Relaxed structures from a DFT study of the reaction SiH4(g) → SiH3* + H* (dissociative adsorption; SiH3 goes to the Sn atom and H to the Si atom) at the two atoms of one dimer (bare Si and bare Sn) on clean Si(001)-2×1

They can include metastable forms and reference structures, such as a clean host or a free molecule. Learned potentials proposed many of the starting structures, and made any amorphous part.

A slab (H36Si112Sn), relaxed in r2SCAN+rVV10 with the first 64 atoms held:
149
Lattice="15.3748 0 0 0 15.3748 0 0 0 25" pbc="T T F"
H 1.922 0.789 6
H 5.766 0.789 6
H 9.609 0.789 6
H 13.453 0.789 6
H 1.922 3.055 6
H 5.766 3.055 6
H 9.609 3.055 6
H 13.453 3.055 6
H 1.922 4.633 6
H 5.766 4.633 6
H 9.609 4.633 6
H 13.453 4.633 6
H 1.922 6.899 6
H 5.766 6.899 6
H 9.609 6.899 6
H 13.453 6.899 6
H 1.922 8.476 6
H 5.766 8.476 6
H 9.609 8.476 6
H 13.453 8.476 6
H 1.922 10.742 6
H 5.766 10.742 6
H 9.609 10.742 6
H 13.453 10.742 6
H 1.922 12.32 6
H 5.766 12.32 6
H 9.609 12.32 6
H 13.453 12.32 6
H 1.922 14.586 6
H 5.766 14.586 6
H 9.609 14.586 6
H 13.453 14.586 6
Si 1.922 1.922 6.968
Si 5.766 1.922 6.968
Si 9.609 1.922 6.968
Si 13.453 1.922 6.968
Si 1.922 5.766 6.968
Si 5.766 5.766 6.968
Si 9.609 5.766 6.968
Si 13.453 5.766 6.968
Si 1.922 9.609 6.968
Si 5.766 9.609 6.968
Si 9.609 9.609 6.968
Si 13.453 9.609 6.968
Si 1.922 13.453 6.968
Si 5.766 13.453 6.968
Si 9.609 13.453 6.968
Si 13.453 13.453 6.968
Si 0 1.922 8.327
Si 3.844 1.922 8.327
Si 7.687 1.922 8.327
Si 11.531 1.922 8.327
Si 0 5.766 8.327
Si 3.844 5.766 8.327
Si 7.687 5.766 8.327
Si 11.531 5.766 8.327
Si 0 9.609 8.327
Si 3.844 9.609 8.327
Si 7.687 9.609 8.327
Si 11.531 9.609 8.327
Si 0 13.453 8.327
Si 3.844 13.453 8.327
Si 7.687 13.453 8.327
Si 11.531 13.453 8.327
Si 3.91 0 9.682
Si 7.674 0 9.687
Si 11.598 0 9.681
Si 15.361 0 9.684
Si 3.86 3.842 9.683
Si 7.633 3.845 9.689
Si 11.543 3.844 9.689
Si 15.313 3.841 9.677
Si 3.904 7.687 9.678
Si 7.668 7.687 9.683
Si 11.592 7.687 9.682
Si 15.351 7.687 9.685
Si 3.858 11.533 9.682
Si 7.632 11.53 9.689
Si 11.541 11.53 9.69
Si 15.311 11.534 9.677
Si 1.956 0 10.94
Si 9.646 -0.001 10.941
Si 1.891 3.842 10.939
Si 1.949 7.688 10.934
Si 9.635 7.687 10.939
Si 1.889 11.533 10.937
Si 9.582 3.861 10.968
Si 9.581 11.512 10.97
Si 5.796 0 11.142
Si 13.486 0 11.139
Si 5.736 3.837 11.135
Si 13.429 3.838 11.13
Si 5.787 7.687 11.133
Si 13.476 7.688 11.145
Si 5.734 11.539 11.134
Si 13.428 11.537 11.131
Si 1.921 1.922 12.268
Si 9.615 1.921 12.276
Si 1.919 5.767 12.263
Si 9.613 5.792 12.291
Si 1.917 9.609 12.261
Si 9.611 9.579 12.296
Si 1.921 13.453 12.268
Si 9.613 13.453 12.276
Si 13.453 1.92 12.546
Si 5.756 5.76 12.533
Si 13.452 5.751 12.536
Si 5.753 9.616 12.53
Si 13.45 9.624 12.536
Si 13.451 13.454 12.548
Si 5.766 1.919 12.551
Si 5.765 13.456 12.552
Si 3.737 1.815 13.805
Si 11.436 1.789 13.814
Si 0.103 2.03 13.801
Si 7.793 2.019 13.809
Si 0.102 5.655 13.795
Si 7.783 5.67 13.771
Si 11.445 5.825 13.805
Si 3.735 5.875 13.794
Si 3.733 9.508 13.79
Si 11.443 9.551 13.809
Si 0.1 9.722 13.794
Si 7.775 9.704 13.773
Si 0.103 13.344 13.801
Si 7.791 13.351 13.81
Si 3.736 13.565 13.806
Si 11.432 13.583 13.816
Si 0.98 0 14.537
Si 2.85 3.846 14.532
Si 10.543 3.812 14.49
Si 0.976 7.69 14.529
Si 2.847 11.536 14.531
Si 10.535 11.561 14.494
Si 8.691 15.372 14.551
Si 8.449 7.687 14.752
Si 8.326 3.854 15.23
Si 3.207 7.693 15.25
Si 8.316 11.515 15.234
Si 3.203 0.003 15.262
Si 10.917 0 15.287
Si 0.627 3.846 15.259
Si 0.624 11.53 15.262
Sn 10.99 7.686 15.688
H 7.447 7.873 16.236
H 5.894 6.032 16.611
Si 6.748 7.006 17.314
H 7.831 6.381 18.096
H 5.984 8.01 18.084

A slab (H36Si112Sn), relaxed in r2SCAN+rVV10 with the first 64 atoms held:
149
Lattice="15.3748 0 0 0 15.3748 0 0 0 25" pbc="T T F"
H 1.922 0.789 6
H 5.766 0.789 6
H 9.609 0.789 6
H 13.453 0.789 6
H 1.922 3.055 6
H 5.766 3.055 6
H 9.609 3.055 6
H 13.453 3.055 6
H 1.922 4.633 6
H 5.766 4.633 6
H 9.609 4.633 6
H 13.453 4.633 6
H 1.922 6.899 6
H 5.766 6.899 6
H 9.609 6.899 6
H 13.453 6.899 6
H 1.922 8.476 6
H 5.766 8.476 6
H 9.609 8.476 6
H 13.453 8.476 6
H 1.922 10.742 6
H 5.766 10.742 6
H 9.609 10.742 6
H 13.453 10.742 6
H 1.922 12.32 6
H 5.766 12.32 6
H 9.609 12.32 6
H 13.453 12.32 6
H 1.922 14.586 6
H 5.766 14.586 6
H 9.609 14.586 6
H 13.453 14.586 6
Si 1.922 1.922 6.968
Si 5.766 1.922 6.968
Si 9.609 1.922 6.968
Si 13.453 1.922 6.968
Si 1.922 5.766 6.968
Si 5.766 5.766 6.968
Si 9.609 5.766 6.968
Si 13.453 5.766 6.968
Si 1.922 9.609 6.968
Si 5.766 9.609 6.968
Si 9.609 9.609 6.968
Si 13.453 9.609 6.968
Si 1.922 13.453 6.968
Si 5.766 13.453 6.968
Si 9.609 13.453 6.968
Si 13.453 13.453 6.968
Si 0 1.922 8.327
Si 3.844 1.922 8.327
Si 7.687 1.922 8.327
Si 11.531 1.922 8.327
Si 0 5.766 8.327
Si 3.844 5.766 8.327
Si 7.687 5.766 8.327
Si 11.531 5.766 8.327
Si 0 9.609 8.327
Si 3.844 9.609 8.327
Si 7.687 9.609 8.327
Si 11.531 9.609 8.327
Si 0 13.453 8.327
Si 3.844 13.453 8.327
Si 7.687 13.453 8.327
Si 11.531 13.453 8.327
Si 3.91 0 9.682
Si 7.675 0 9.686
Si 11.598 0 9.681
Si 15.361 0 9.684
Si 3.86 3.842 9.683
Si 7.633 3.845 9.689
Si 11.543 3.844 9.689
Si 15.313 3.841 9.677
Si 3.904 7.687 9.678
Si 7.669 7.687 9.683
Si 11.592 7.687 9.682
Si 15.351 7.687 9.685
Si 3.858 11.533 9.682
Si 7.633 11.53 9.689
Si 11.541 11.53 9.69
Si 15.311 11.534 9.677
Si 1.956 0 10.94
Si 9.646 -0.001 10.941
Si 1.891 3.843 10.939
Si 1.949 7.687 10.935
Si 9.635 7.687 10.939
Si 1.889 11.533 10.938
Si 9.583 3.86 10.968
Si 9.581 11.511 10.97
Si 5.796 0 11.141
Si 13.486 -0.001 11.139
Si 5.736 3.837 11.135
Si 13.43 3.838 11.131
Si 5.788 7.687 11.133
Si 13.475 7.688 11.144
Si 5.735 11.539 11.133
Si 13.428 11.537 11.131
Si 1.922 1.922 12.268
Si 9.615 1.919 12.276
Si 1.919 5.767 12.263
Si 9.614 5.792 12.291
Si 1.917 9.608 12.261
Si 9.611 9.579 12.296
Si 1.921 13.453 12.268
Si 9.613 13.453 12.276
Si 13.453 1.919 12.546
Si 5.757 5.76 12.533
Si 13.452 5.751 12.536
Si 5.753 9.617 12.529
Si 13.449 9.624 12.537
Si 13.451 13.455 12.548
Si 5.767 1.92 12.551
Si 5.766 13.456 12.552
Si 3.738 1.816 13.805
Si 11.436 1.788 13.814
Si 0.104 2.029 13.801
Si 7.793 2.019 13.808
Si 0.101 5.656 13.795
Si 7.784 5.671 13.771
Si 11.444 5.825 13.805
Si 3.736 5.875 13.794
Si 3.734 9.51 13.789
Si 11.443 9.55 13.81
Si 0.099 9.721 13.794
Si 7.775 9.706 13.772
Si 0.103 13.346 13.801
Si 7.791 13.351 13.81
Si 3.737 13.565 13.805
Si 11.432 13.583 13.816
Si 0.983 0 14.538
Si 2.853 3.846 14.533
Si 10.544 3.811 14.489
Si 0.977 7.69 14.529
Si 2.85 11.536 14.533
Si 10.534 11.561 14.494
Si 8.69 15.373 14.55
Si 8.446 7.69 14.754
Si 8.327 3.853 15.229
Si 3.207 7.694 15.246
Si 8.316 11.516 15.235
Si 3.207 0.003 15.262
Si 10.916 -0.001 15.288
Si 0.629 3.846 15.256
Si 0.627 11.53 15.258
Sn 10.987 7.686 15.69
H 7.425 7.877 16.221
H 5.902 6.021 16.639
Si 6.779 6.992 17.318
H 7.897 6.371 18.051
H 6.044 7.987 18.126

A slab (H36Si112Sn), relaxed in r2SCAN+rVV10 with the first 64 atoms held:
149
Lattice="15.3748 0 0 0 15.3748 0 0 0 25" pbc="T T F"
H 1.922 0.789 6
H 5.766 0.789 6
H 9.609 0.789 6
H 13.453 0.789 6
H 1.922 3.055 6
H 5.766 3.055 6
H 9.609 3.055 6
H 13.453 3.055 6
H 1.922 4.633 6
H 5.766 4.633 6
H 9.609 4.633 6
H 13.453 4.633 6
H 1.922 6.899 6
H 5.766 6.899 6
H 9.609 6.899 6
H 13.453 6.899 6
H 1.922 8.476 6
H 5.766 8.476 6
H 9.609 8.476 6
H 13.453 8.476 6
H 1.922 10.742 6
H 5.766 10.742 6
H 9.609 10.742 6
H 13.453 10.742 6
H 1.922 12.32 6
H 5.766 12.32 6
H 9.609 12.32 6
H 13.453 12.32 6
H 1.922 14.586 6
H 5.766 14.586 6
H 9.609 14.586 6
H 13.453 14.586 6
Si 1.922 1.922 6.968
Si 5.766 1.922 6.968
Si 9.609 1.922 6.968
Si 13.453 1.922 6.968
Si 1.922 5.766 6.968
Si 5.766 5.766 6.968
Si 9.609 5.766 6.968
Si 13.453 5.766 6.968
Si 1.922 9.609 6.968
Si 5.766 9.609 6.968
Si 9.609 9.609 6.968
Si 13.453 9.609 6.968
Si 1.922 13.453 6.968
Si 5.766 13.453 6.968
Si 9.609 13.453 6.968
Si 13.453 13.453 6.968
Si 0 1.922 8.327
Si 3.844 1.922 8.327
Si 7.687 1.922 8.327
Si 11.531 1.922 8.327
Si 0 5.766 8.327
Si 3.844 5.766 8.327
Si 7.687 5.766 8.327
Si 11.531 5.766 8.327
Si 0 9.609 8.327
Si 3.844 9.609 8.327
Si 7.687 9.609 8.327
Si 11.531 9.609 8.327
Si 0 13.453 8.327
Si 3.844 13.453 8.327
Si 7.687 13.453 8.327
Si 11.531 13.453 8.327
Si 3.909 0 9.681
Si 11.597 0 9.681
Si 15.361 0 9.684
Si 3.858 3.842 9.681
Si 7.63 3.846 9.686
Si 11.541 3.847 9.691
Si 15.313 3.841 9.676
Si 3.904 7.687 9.678
Si 7.67 7.687 9.684
Si 11.591 7.687 9.686
Si 15.352 7.687 9.687
Si 3.859 11.533 9.681
Si 7.633 11.529 9.688
Si 11.542 11.528 9.693
Si 15.314 11.535 9.676
Si 7.671 15.373 9.683
Si 1.956 0.001 10.94
Si 1.889 3.842 10.937
Si 1.95 7.688 10.937
Si 9.633 7.68 10.947
Si 1.892 11.533 10.938
Si 9.64 15.369 10.935
Si 9.576 3.862 10.967
Si 9.579 11.507 10.972
Si 5.795 0.002 11.138
Si 13.486 0.001 11.14
Si 5.735 3.838 11.132
Si 13.431 3.839 11.13
Si 5.789 7.685 11.132
Si 13.477 7.689 11.148
Si 5.736 11.537 11.132
Si 13.433 11.541 11.131
Si 1.923 1.923 12.268
Si 9.61 1.914 12.259
Si 1.92 5.764 12.262
Si 9.619 5.791 12.307
Si 1.923 9.61 12.263
Si 9.62 9.573 12.305
Si 1.926 13.453 12.266
Si 9.617 13.451 12.275
Si 5.772 1.922 12.546
Si 13.453 1.923 12.546
Si 5.758 5.758 12.531
Si 13.457 5.751 12.54
Si 5.755 9.613 12.527
Si 13.465 9.63 12.536
Si 5.768 13.457 12.545
Si 13.457 13.457 12.551
Si 3.742 1.817 13.801
Si 11.413 1.809 13.774
Si 0.105 2.029 13.802
Si 7.799 2.032 13.8
Si 0.106 5.656 13.796
Si 7.765 5.657 13.804
Si 11.446 5.831 13.803
Si 3.737 5.87 13.792
Si 3.74 9.502 13.793
Si 11.46 9.572 13.807
Si 0.111 9.722 13.799
Si 7.761 9.696 13.796
Si 0.112 13.347 13.804
Si 7.792 13.355 13.803
Si 3.744 13.564 13.8
Si 11.438 13.595 13.817
Si 0.996 0.002 14.534
Si 8.683 0.007 14.537
Si 2.854 3.843 14.537
Si 0.991 7.688 14.527
Si 2.867 11.533 14.534
Si 10.536 11.576 14.498
Si 10.608 3.823 14.639
Si 8.548 7.677 14.622
Si 3.217 7.686 15.25
Si 8.316 11.524 15.235
Si 3.22 0.003 15.259
Si 10.911 0.026 15.264
Si 0.627 3.845 15.261
Si 8.3 3.844 15.277
Si 0.645 11.532 15.26
Sn 11.012 7.7 15.665
H 11.521 3.81 16.221
Si 11.055 3.696 17.691
H 10.266 2.458 17.807
H 10.29 4.921 17.988
H 12.336 3.631 18.431

A slab (H36Si112Sn), relaxed in r2SCAN+rVV10 with the first 64 atoms held:
149
Lattice="15.3748 0 0 0 15.3748 0 0 0 25" pbc="T T F"
H 1.922 0.789 6
H 5.766 0.789 6
H 9.609 0.789 6
H 13.453 0.789 6
H 1.922 3.055 6
H 5.766 3.055 6
H 9.609 3.055 6
H 13.453 3.055 6
H 1.922 4.633 6
H 5.766 4.633 6
H 9.609 4.633 6
H 13.453 4.633 6
H 1.922 6.899 6
H 5.766 6.899 6
H 9.609 6.899 6
H 13.453 6.899 6
H 1.922 8.476 6
H 5.766 8.476 6
H 9.609 8.476 6
H 13.453 8.476 6
H 1.922 10.742 6
H 5.766 10.742 6
H 9.609 10.742 6
H 13.453 10.742 6
H 1.922 12.32 6
H 5.766 12.32 6
H 9.609 12.32 6
H 13.453 12.32 6
H 1.922 14.586 6
H 5.766 14.586 6
H 9.609 14.586 6
H 13.453 14.586 6
Si 1.922 1.922 6.968
Si 5.766 1.922 6.968
Si 9.609 1.922 6.968
Si 13.453 1.922 6.968
Si 1.922 5.766 6.968
Si 5.766 5.766 6.968
Si 9.609 5.766 6.968
Si 13.453 5.766 6.968
Si 1.922 9.609 6.968
Si 5.766 9.609 6.968
Si 9.609 9.609 6.968
Si 13.453 9.609 6.968
Si 1.922 13.453 6.968
Si 5.766 13.453 6.968
Si 9.609 13.453 6.968
Si 13.453 13.453 6.968
Si 0 1.922 8.327
Si 3.844 1.922 8.327
Si 7.687 1.922 8.327
Si 11.531 1.922 8.327
Si 0 5.766 8.327
Si 3.844 5.766 8.327
Si 7.687 5.766 8.327
Si 11.531 5.766 8.327
Si 0 9.609 8.327
Si 3.844 9.609 8.327
Si 7.687 9.609 8.327
Si 11.531 9.609 8.327
Si 0 13.453 8.327
Si 3.844 13.453 8.327
Si 7.687 13.453 8.327
Si 11.531 13.453 8.327
Si 3.909 0 9.681
Si 7.675 0 9.686
Si 11.599 0 9.682
Si 15.36 0 9.687
Si 3.861 3.842 9.683
Si 7.631 3.844 9.688
Si 11.54 3.843 9.69
Si 15.316 3.839 9.676
Si 3.906 7.687 9.681
Si 7.662 7.687 9.681
Si 11.586 7.687 9.681
Si 15.356 7.687 9.687
Si 3.861 11.532 9.682
Si 7.631 11.531 9.687
Si 11.54 11.532 9.69
Si 15.316 11.536 9.676
Si 1.956 0 10.941
Si 9.647 0.002 10.941
Si 1.892 3.842 10.937
Si 1.951 7.687 10.941
Si 9.628 7.687 10.935
Si 1.892 11.532 10.938
Si 9.579 3.856 10.968
Si 9.579 11.518 10.968
Si 5.795 0.001 11.139
Si 13.484 0 11.145
Si 5.737 3.843 11.136
Si 13.431 3.827 11.127
Si 5.787 7.688 11.143
Si 13.473 7.687 11.138
Si 5.737 11.533 11.136
Si 13.432 11.547 11.127
Si 1.923 1.923 12.267
Si 9.609 1.919 12.283
Si 1.922 5.763 12.265
Si 9.574 5.79 12.28
Si 1.923 9.611 12.266
Si 9.575 9.585 12.281
Si 1.923 13.452 12.267
Si 9.609 13.458 12.278
Si 5.764 1.922 12.545
Si 13.476 5.746 12.523
Si 5.767 5.758 12.545
Si 5.768 9.618 12.543
Si 13.476 9.629 12.523
Si 5.764 13.455 12.544
Si 13.451 1.917 12.558
Si 13.452 13.457 12.559
Si 11.442 5.724 13.738
Si 11.442 9.648 13.739
Si 3.74 1.818 13.802
Si 11.429 1.772 13.828
Si 0.109 2.025 13.805
Si 7.783 2.021 13.811
Si 0.109 5.649 13.802
Si 7.788 5.709 13.802
Si 3.739 5.87 13.796
Si 3.742 9.506 13.795
Si 0.11 9.723 13.802
Si 7.788 9.667 13.802
Si 0.111 13.345 13.807
Si 7.784 13.357 13.807
Si 3.741 13.56 13.802
Si 11.426 13.602 13.823
Si 2.852 3.845 14.538
Si 10.49 3.762 14.516
Si 0.983 7.686 14.529
Si 2.857 11.531 14.537
Si 10.488 11.611 14.514
Si 1.005 15.373 14.536
Si 8.668 0.001 14.556
Si 8.151 7.688 15.028
Si 8.28 3.858 15.235
Si 3.208 7.688 15.247
Si 8.28 11.52 15.232
Si 3.228 0.001 15.261
Si 0.626 3.839 15.268
Sn 10.763 7.686 15.287
Si 0.633 11.532 15.267
Si 10.894 15.372 15.305
H 7.498 7.687 16.37
H 13.49 7.58 17.207
Si 12.041 7.692 17.517
H 11.788 8.961 18.242
H 11.623 6.54 18.351

A slab (H36Si112Sn), relaxed in r2SCAN+rVV10 with the first 64 atoms held:
149
Lattice="15.3748 0 0 0 15.3748 0 0 0 25" pbc="T T F"
H 1.922 0.789 6
H 5.766 0.789 6
H 9.609 0.789 6
H 13.453 0.789 6
H 1.922 3.055 6
H 5.766 3.055 6
H 9.609 3.055 6
H 13.453 3.055 6
H 1.922 4.633 6
H 5.766 4.633 6
H 9.609 4.633 6
H 13.453 4.633 6
H 1.922 6.899 6
H 5.766 6.899 6
H 9.609 6.899 6
H 13.453 6.899 6
H 1.922 8.476 6
H 5.766 8.476 6
H 9.609 8.476 6
H 13.453 8.476 6
H 1.922 10.742 6
H 5.766 10.742 6
H 9.609 10.742 6
H 13.453 10.742 6
H 1.922 12.32 6
H 5.766 12.32 6
H 9.609 12.32 6
H 13.453 12.32 6
H 1.922 14.586 6
H 5.766 14.586 6
H 9.609 14.586 6
H 13.453 14.586 6
Si 1.922 1.922 6.968
Si 5.766 1.922 6.968
Si 9.609 1.922 6.968
Si 13.453 1.922 6.968
Si 1.922 5.766 6.968
Si 5.766 5.766 6.968
Si 9.609 5.766 6.968
Si 13.453 5.766 6.968
Si 1.922 9.609 6.968
Si 5.766 9.609 6.968
Si 9.609 9.609 6.968
Si 13.453 9.609 6.968
Si 1.922 13.453 6.968
Si 5.766 13.453 6.968
Si 9.609 13.453 6.968
Si 13.453 13.453 6.968
Si 0 1.922 8.327
Si 3.844 1.922 8.327
Si 7.687 1.922 8.327
Si 11.531 1.922 8.327
Si 0 5.766 8.327
Si 3.844 5.766 8.327
Si 7.687 5.766 8.327
Si 11.531 5.766 8.327
Si 0 9.609 8.327
Si 3.844 9.609 8.327
Si 7.687 9.609 8.327
Si 11.531 9.609 8.327
Si 0 13.453 8.327
Si 3.844 13.453 8.327
Si 7.687 13.453 8.327
Si 11.531 13.453 8.327
Si 3.915 0 9.68
Si 7.677 0 9.68
Si 11.594 0 9.679
Si 15.358 0 9.689
Si 3.866 3.846 9.689
Si 7.645 3.843 9.684
Si 11.533 3.842 9.688
Si 15.309 3.843 9.683
Si 3.916 7.687 9.677
Si 7.681 7.687 9.683
Si 11.58 7.687 9.682
Si 15.336 7.687 9.682
Si 3.866 11.529 9.689
Si 7.645 11.532 9.683
Si 11.533 11.532 9.688
Si 15.308 11.532 9.682
Si 1.961 0 10.936
Si 9.642 0 10.937
Si 1.888 3.842 10.948
Si 1.944 7.687 10.909
Si 1.887 11.534 10.948
Si 9.583 3.869 10.98
Si 9.636 7.688 10.956
Si 9.582 11.504 10.98
Si 5.801 0 11.136
Si 13.479 0 11.142
Si 5.753 3.835 11.125
Si 13.418 3.831 11.128
Si 5.8 7.687 11.132
Si 13.461 7.688 11.144
Si 5.753 11.54 11.125
Si 13.418 11.544 11.128
Si 1.927 1.919 12.276
Si 9.612 1.917 12.27
Si 1.918 5.791 12.26
Si 9.597 5.792 12.31
Si 1.917 9.585 12.257
Si 9.596 9.582 12.311
Si 1.926 13.456 12.278
Si 9.612 13.457 12.268
Si 5.787 1.919 12.542
Si 13.403 5.745 12.528
Si 5.834 5.751 12.521
Si 5.835 9.623 12.52
Si 13.403 9.631 12.528
Si 5.788 13.455 12.542
Si 13.429 1.917 12.552
Si 13.428 13.458 12.554
Si 3.794 5.796 13.727
Si 3.792 9.582 13.723
Si 3.762 1.803 13.8
Si 11.411 1.789 13.823
Si 0.093 2.01 13.794
Si 7.8 2.025 13.811
Si 0.058 5.638 13.77
Si 7.817 5.737 13.825
Si 11.418 5.834 13.828
Si 11.418 9.544 13.829
Si 7.816 9.636 13.827
Si 0.058 9.733 13.77
Si 7.801 13.347 13.811
Si 0.092 13.36 13.796
Si 3.764 13.575 13.801
Si 11.409 13.587 13.822
Si 2.853 3.815 14.525
Si 10.518 3.817 14.495
Si 0.796 7.685 14.544
Si 2.852 11.563 14.522
Si 10.515 11.56 14.495
Si 1.003 15.373 14.544
Si 8.676 -0.001 14.552
Si 3.148 7.69 14.976
Si 8.25 7.686 15.066
Si 0.629 3.839 15.228
Si 8.305 3.862 15.226
Si 0.629 11.532 15.23
Si 8.304 11.512 15.228
Si 3.232 0.002 15.27
Si 10.9 0 15.299
Sn 10.907 7.688 15.695
H 7.422 7.684 16.316
Si 3.808 7.704 17.231
H 4.552 6.454 17.525
H 4.681 8.88 17.467
H 2.611 7.789 18.103

A slab (H36Si112Sn), relaxed in r2SCAN+rVV10 with the first 64 atoms held:
149
Lattice="15.3748 0 0 0 15.3748 0 0 0 25" pbc="T T F"
H 1.922 0.789 6
H 5.766 0.789 6
H 9.609 0.789 6
H 13.453 0.789 6
H 1.922 3.055 6
H 5.766 3.055 6
H 9.609 3.055 6
H 13.453 3.055 6
H 1.922 4.633 6
H 5.766 4.633 6
H 9.609 4.633 6
H 13.453 4.633 6
H 1.922 6.899 6
H 5.766 6.899 6
H 9.609 6.899 6
H 13.453 6.899 6
H 1.922 8.476 6
H 5.766 8.476 6
H 9.609 8.476 6
H 13.453 8.476 6
H 1.922 10.742 6
H 5.766 10.742 6
H 9.609 10.742 6
H 13.453 10.742 6
H 1.922 12.32 6
H 5.766 12.32 6
H 9.609 12.32 6
H 13.453 12.32 6
H 1.922 14.586 6
H 5.766 14.586 6
H 9.609 14.586 6
H 13.453 14.586 6
Si 1.922 1.922 6.968
Si 5.766 1.922 6.968
Si 9.609 1.922 6.968
Si 13.453 1.922 6.968
Si 1.922 5.766 6.968
Si 5.766 5.766 6.968
Si 9.609 5.766 6.968
Si 13.453 5.766 6.968
Si 1.922 9.609 6.968
Si 5.766 9.609 6.968
Si 9.609 9.609 6.968
Si 13.453 9.609 6.968
Si 1.922 13.453 6.968
Si 5.766 13.453 6.968
Si 9.609 13.453 6.968
Si 13.453 13.453 6.968
Si 0 1.922 8.327
Si 3.844 1.922 8.327
Si 7.687 1.922 8.327
Si 11.531 1.922 8.327
Si 0 5.766 8.327
Si 3.844 5.766 8.327
Si 7.687 5.766 8.327
Si 11.531 5.766 8.327
Si 0 9.609 8.327
Si 3.844 9.609 8.327
Si 7.687 9.609 8.327
Si 11.531 9.609 8.327
Si 0 13.453 8.327
Si 3.844 13.453 8.327
Si 7.687 13.453 8.327
Si 11.531 13.453 8.327
Si 3.91 0 9.682
Si 7.674 0 9.687
Si 11.598 0 9.681
Si 15.361 0 9.684
Si 3.859 3.842 9.682
Si 7.632 3.845 9.689
Si 11.542 3.844 9.689
Si 15.312 3.841 9.677
Si 3.904 7.687 9.679
Si 7.667 7.687 9.683
Si 11.591 7.687 9.683
Si 15.352 7.687 9.686
Si 3.859 11.533 9.682
Si 7.632 11.53 9.688
Si 11.543 11.531 9.688
Si 15.313 11.534 9.677
Si 1.955 0 10.94
Si 9.645 -0.001 10.942
Si 1.89 3.842 10.938
Si 1.95 7.687 10.936
Si 9.634 7.686 10.939
Si 1.89 11.532 10.938
Si 9.582 3.861 10.967
Si 9.582 11.514 10.965
Si 5.795 0 11.142
Si 13.485 0 11.14
Si 5.735 3.837 11.135
Si 13.429 3.838 11.131
Si 5.787 7.687 11.135
Si 13.476 7.688 11.145
Si 5.735 11.538 11.135
Si 13.429 11.538 11.13
Si 1.92 1.922 12.268
Si 9.613 1.921 12.276
Si 1.919 5.765 12.263
Si 9.608 5.791 12.292
Si 1.919 9.609 12.264
Si 9.611 9.583 12.287
Si 1.92 13.452 12.267
Si 9.613 13.452 12.277
Si 13.452 1.922 12.546
Si 5.755 5.758 12.534
Si 13.452 5.751 12.538
Si 5.755 9.616 12.533
Si 13.453 9.625 12.535
Si 13.452 13.454 12.547
Si 5.764 1.918 12.551
Si 5.764 13.456 12.553
Si 3.735 1.814 13.806
Si 11.434 1.794 13.814
Si 0.103 2.032 13.802
Si 7.791 2.018 13.809
Si 0.102 5.653 13.797
Si 7.781 5.666 13.775
Si 11.441 5.823 13.804
Si 3.734 5.871 13.795
Si 3.736 9.505 13.795
Si 11.441 9.559 13.799
Si 0.102 9.72 13.797
Si 7.784 9.708 13.768
Si 0.103 13.342 13.802
Si 7.791 13.351 13.812
Si 3.734 13.563 13.805
Si 11.434 13.585 13.816
Si 0.978 0 14.537
Si 2.847 3.844 14.533
Si 10.535 3.813 14.496
Si 0.981 7.687 14.531
Si 2.846 11.533 14.532
Si 10.534 11.567 14.495
Si 8.692 15.372 14.55
Si 8.44 7.688 14.755
Si 8.316 3.851 15.235
Si 8.315 11.516 15.237
Si 3.201 0.001 15.262
Si 10.919 0.002 15.285
Si 0.624 3.845 15.266
Si 3.212 7.688 15.253
Si 0.624 11.529 15.266
Sn 10.995 7.694 15.674
H 7.303 7.763 16.115
Si 7.606 7.585 17.631
H 8.333 6.315 17.802
H 8.361 8.775 18.061
H 6.232 7.54 18.179
